Relaxed structures: In0.3125Ga0.6875As/In0.6875Ga0.3125P on InP(001)

Each layer is strained to the substrate's lattice, and an alloy is one quasirandom cell.

A superlattice of the two layers (As24Ga21In27P24), relaxed in r2SCAN:
96
Lattice="8.3226 0 0 0 8.3226 0 0 0 33.8781" pbc="T T T"
In 0.033 4.171 0.749
Ga 4.124 4.175 0.803
In 0.039 8.309 0.792
In 4.123 8.312 0.815
As 6.159 4.246 2.18
As 2.158 4.153 2.307
As 6.249 8.233 2.285
As 2.075 0.005 2.414
Ga 6.229 6.216 3.637
Ga 2.095 2.099 3.722
In 6.232 2.104 3.68
Ga 2.093 6.219 3.697
As 4.187 6.234 5.032
As 8.297 6.22 5.014
As 0.085 2.086 5.135
As 4.08 2.078 5.154
Ga 4.167 4.192 6.423
Ga 8.318 4.189 6.421
Ga 4.166 8.281 6.431
Ga 8.319 8.28 6.428
As 2.082 4.261 7.723
As 6.243 4.158 7.783
As 2.091 8.216 7.76
As 6.229 8.32 7.817
In 2.098 2.099 9.182
Ga 6.228 2.103 9.179
Ga 2.095 6.215 9.16
Ga 6.231 6.217 9.163
As 4.151 6.148 10.534
As 0.012 6.221 10.466
As 8.223 2.094 10.587
As 4.263 2.187 10.656
In 4.167 8.289 12.039
In 0.003 4.202 12.114
Ga 4.17 4.211 12.063
In 0.005 8.278 12.052
As 6.127 4.284 13.54
As 2.092 0.002 13.607
As 2.205 4.168 13.574
As 6.242 8.208 13.575
Ga 2.132 2.076 14.95
In 6.209 2.083 14.961
Ga 2.123 6.254 14.952
Ga 6.2 6.251 15
As 0.112 2.092 16.321
As 0.013 6.234 16.26
As 4.065 1.981 16.445
As 4.148 6.344 16.386
In 0.032 4.178 17.852
In 4.134 4.176 17.851
In 0.027 8.309 17.859
Ga 4.132 8.313 17.878
P 6.131 0.014 19.2
P 6.243 4.147 19.246
P 2.083 4.175 19.322
P 2.192 8.309 19.27
In 2.121 2.082 20.743
In 6.202 2.084 20.719
In 6.202 6.24 20.665
In 2.123 6.243 20.765
P 8.316 2.074 22.139
P 8.29 6.252 22.1
P 4.201 6.139 22.224
P 4.169 2.191 22.261
Ga 4.187 4.187 23.596
In 8.294 4.183 23.577
In 4.188 8.309 23.572
In 8.291 8.305 23.569
P 2.187 4.266 24.912
P 6.133 4.163 25.003
P 2.078 8.223 24.959
P 6.239 0.003 25.052
In 2.11 2.084 26.267
Ga 6.202 2.076 26.281
Ga 2.116 6.248 26.256
Ga 6.208 6.25 26.271
P 8.214 2.091 27.54
P 0 6.23 27.461
P 4.261 1.983 27.646
P 4.164 6.339 27.568
In 4.189 4.18 28.954
In 8.291 4.182 28.957
Ga 4.188 8.306 28.952
In 8.295 8.302 28.959
P 2.198 0.008 30.281
P 2.082 4.149 30.347
P 6.237 4.178 30.426
P 6.122 8.3 30.354
In 2.125 2.072 31.796
In 6.195 2.07 31.828
In 2.125 6.247 31.755
In 6.194 6.249 31.865
P 0.011 2.055 33.208
P 0.036 6.264 33.187
P 4.115 6.145 33.332
P 4.146 2.178 33.351
